Relaxed crystal structures

Nb2PtSe6 (C2/m), relaxed in r2SCAN+D4:
{"group": "C2/m", "cell": {"a": 12.737, "b": 3.395, "c": 10.516, "beta": 117.18}, "sites": [["Pt", "2a", 0, 0, 0], ["Nb", "4i", 0.3216, 0, 0.7115], ["Se", "4i", 0.0066, 0, 0.2371], ["Se", "4i", 0.2162, 0, 0.1257], ["Se", "4i", 0.3382, 0, 0.46]]}

NbSe2 (P63/mmc), relaxed in r2SCAN+D4:
{"group": "P6_3/mmc", "cell": {"a": 3.479, "c": 12.953}, "sites": [["Nb", "2b", 0, 0, 0.25], ["Se", "4f", "1/3", "2/3", 0.1215]]}

Nb2CSe2 (P-3m1), relaxed in r2SCAN+D4:
{"group": "P-3m1", "cell": {"a": 3.325, "c": 9.15}, "sites": [["C", "1a", 0, 0, 0], ["Nb", "2d", "1/3", "2/3", 0.1269], ["Se", "2d", "1/3", "2/3", 0.6781]]}

Nb2Se (P4/nmm), relaxed in r2SCAN+D4:
{"group": "P4/nmm", "origin": 2, "cell": {"a": 3.391, "c": 10.032}, "sites": [["Nb", "2c", 0.25, 0.25, 0.0753], ["Nb", "2c", 0.25, 0.25, 0.759], ["Se", "2c", 0.25, 0.25, 0.3571]]}

Nb7Se2 (I4/mmm), relaxed in r2SCAN+D4:
{"group": "I4/mmm", "cell": {"a": 3.354, "c": 30.103}, "sites": [["Nb", "2a", 0, 0, 0], ["Nb", "4e", 0, 0, 0.4451], ["Nb", "4e", 0, 0, 0.1074], ["Nb", "4e", 0, 0, 0.3375], ["Se", "4e", 0, 0, 0.2021]]}

Nb2CSe2 (R-3m), relaxed in r2SCAN+D4:
{"group": "R-3m", "cell": {"a": 3.289, "c": 28.076}, "sites": [["C", "3a", 0, 0, 0], ["Nb", "6c", 0, 0, 0.3764], ["Se", "6c", 0, 0, 0.1068]]}

Nb2NSe2 (P-3m1), relaxed in r2SCAN+D4:
{"group": "P-3m1", "cell": {"a": 3.359, "c": 8.937}, "sites": [["N", "1a", 0, 0, 0], ["Nb", "2d", "1/3", "2/3", 0.1228], ["Se", "2d", "1/3", "2/3", 0.6817]]}

LiNb2Se4 (P-3m1), relaxed in r2SCAN+D4:
{"group": "P-3m1", "cell": {"a": 3.497, "c": 13.106}, "sites": [["Li", "1a", 0, 0, 0], ["Nb", "2c", 0, 0, 0.2591], ["Se", "2d", "1/3", "2/3", 0.1312], ["Se", "2d", "1/3", "2/3", 0.3832]]}

AgNb2Se4 (P3m1), relaxed in r2SCAN+D4:
{"group": "P3m1", "cell": {"a": 3.505, "c": 14.127}, "sites": [["Ag", "1b", "1/3", "2/3", 0], ["Se", "1b", "1/3", "2/3", 0.1782], ["Nb", "1a", 0, 0, 0.2943], ["Se", "1b", "1/3", "2/3", 0.4088], ["Se", "1a", 0, 0, 0.6341], ["Nb", "1b", "1/3", "2/3", 0.7487], ["Se", "1a", 0, 0, 0.8665]]}

Nb3Se2 (I4/mmm), relaxed in optB86b-vdW:
{"group": "I4/mmm", "cell": {"a": 3.399, "c": 16.848}, "sites": [["Nb", "2a", 0, 0, 0], ["Nb", "4e", 0, 0, 0.4072], ["Se", "4e", 0, 0, 0.1657]]}

Nb3C2Se2 (R-3m), relaxed in optB86b-vdW:
{"group": "R-3m", "cell": {"a": 3.302, "c": 34.533}, "sites": [["Nb", "3a", 0, 0, 0], ["C", "6c", 0, 0, 0.3705], ["Nb", "6c", 0, 0, 0.7351], ["Se", "6c", 0, 0, 0.1212]]}

NbMoSe (P4/nmm), relaxed in r2SCAN+D4:
{"group": "P4/nmm", "origin": 2, "cell": {"a": 3.323, "c": 10.049}, "sites": [["Mo", "2c", 0.25, 0.25, 0.0717], ["Nb", "2c", 0.25, 0.25, 0.7706], ["Se", "2c", 0.25, 0.25, 0.3513]]}

NbMoSe (P4/nmm), relaxed in r2SCAN+D4:
{"group": "P4/nmm", "origin": 2, "cell": {"a": 3.28, "c": 10.35}, "sites": [["Nb", "2c", 0.25, 0.25, 0.0784], ["Mo", "2c", 0.25, 0.25, 0.7692], ["Se", "2c", 0.25, 0.25, 0.3523]]}

CuNb2Se4 (P3m1), relaxed in r2SCAN+D4:
{"group": "P3m1", "cell": {"a": 3.515, "c": 13.356}, "sites": [["Cu", "1b", "1/3", "2/3", 0], ["Se", "1b", "1/3", "2/3", 0.1723], ["Nb", "1a", 0, 0, 0.2953], ["Se", "1b", "1/3", "2/3", 0.4159], ["Se", "1a", 0, 0, 0.6559], ["Nb", "1b", "1/3", "2/3", 0.7776], ["Se", "1a", 0, 0, 0.9034]]}

LiNb2Se4 (Pnnm), relaxed in r2SCAN+D4:
{"group": "Pnnm", "cell": {"a": 13.445, "b": 6.04, "c": 3.496}, "sites": [["Li", "2a", 0, 0, 0], ["Nb", "4g", 0.2502, -0.0026, 0], ["Se", "4g", 0.1273, 0.3335, 0], ["Se", "4g", 0.3731, 0.3287, 0]]}

LiNb2Se4 (Pmma), relaxed in r2SCAN+D4:
{"group": "Pmma", "cell": {"a": 13.419, "b": 3.493, "c": 6.04}, "sites": [["Li", "2a", 0, 0, 0], ["Nb", "2e", 0.25, 0, 0.0199], ["Nb", "2f", 0.25, 0.5, 0.4933], ["Se", "4i", 0.124, 0, 0.3437], ["Se", "4j", 0.1292, 0.5, 0.8366]]}
